Relaxed point defects in Pb4PtIr3O14 (R-3m)

Each is one defect in a periodic cell, named by the atoms that it adds and removes. Nearby atoms may have rearranged, and its site needn't be the most stable one. Unless it was free, the lattice is the bulk crystal's, which may come from another functional.

One O vacancy (Ir12O55Pb16Pt4), relaxed in PBEsol:
87
Lattice="0 8.3986 5.9182 7.2734 -4.1993 5.9182 7.2734 4.1993 -5.9182" pbc="T T T"
Pb 3.665 2.116 -2.941
Pb 10.882 2.116 -2.941
Pb 7.273 8.366 -2.941
O 5.802 3.35 -2.528
O 8.745 3.35 -2.528
O 7.273 5.898 -2.528
O 7.273 1.702 -1.046
O 5.11 5.448 -1.046
O 9.437 5.448 -1.046
O 3.803 2.195 -0.664
O 10.744 2.195 -0.664
O 7.273 8.207 -0.664
Pb 3.663 0.025 0.003
Pb 10.884 0.025 0.003
Pb 1.853 3.16 0.003
Pb 5.574 3.218 0.049
Pb 8.973 3.218 0.049
Pb 12.693 3.16 0.003
Pb 7.273 6.162 0.049
Pb 5.464 9.413 0.003
Pb 9.083 9.413 0.003
O 1.503 0.868 1.01
O 5.783 0.859 1.03
O 8.764 0.859 1.03
O 13.044 0.868 1.01
O 3.636 4.579 1.03
O 10.911 4.579 1.03
O 5.126 7.16 1.03
O 9.421 7.16 1.03
O 7.273 10.863 1.01
O 3.638 0.395 2.503
O 10.909 0.395 2.503
O 5.097 2.943 2.532
O 9.45 2.943 2.532
O 2.161 2.953 2.503
O 12.386 2.953 2.503
O 7.273 6.712 2.532
O 5.796 9.25 2.503
O 8.75 9.25 2.503
Pb 7.273 4.199 2.846
Ir 1.823 1.052 2.936
Ir 12.724 1.052 2.936
Ir 7.273 10.493 2.936
Ir 5.454 1.036 2.968
Ir 9.093 1.036 2.968
Ir 3.624 4.206 2.968
Ir 10.923 4.206 2.968
Ir 5.443 7.356 2.968
Ir 9.103 7.356 2.968
O 5.791 -0.863 3.415
O 8.756 -0.863 3.415
O 7.273 1.691 3.417
O 2.148 5.446 3.415
O 12.398 5.446 3.415
O 5.101 5.454 3.417
O 9.446 5.454 3.417
O 3.631 8.014 3.415
O 10.916 8.014 3.415
O 7.273 -2.469 4.891
O 5.141 1.234 4.897
O 9.406 1.234 4.897
O 3.639 3.835 4.897
O 10.908 3.835 4.897
O 1.498 7.534 4.891
O 5.772 7.529 4.897
O 8.775 7.529 4.897
O 13.049 7.534 4.891
O 7.273 4.199 5.014
Pt 3.651 2.108 5.919
Pb 7.273 2.106 5.9
Pt 10.896 2.108 5.919
Pb 5.461 5.246 5.9
Pb 9.086 5.246 5.9
Pt 7.273 8.382 5.919
O 7.273 0.003 6.64
O 3.639 6.297 6.64
O 10.907 6.297 6.64
O 5.149 2.973 6.943
O 9.397 2.973 6.943
O 7.273 6.652 6.943
O 7.273 2.495 8.424
O 5.798 5.051 8.424
O 8.749 5.051 8.424
Ir 5.466 3.156 8.88
Ir 9.081 3.156 8.88
Ir 7.273 6.286 8.88
Pt 7.273 4.199 11.821
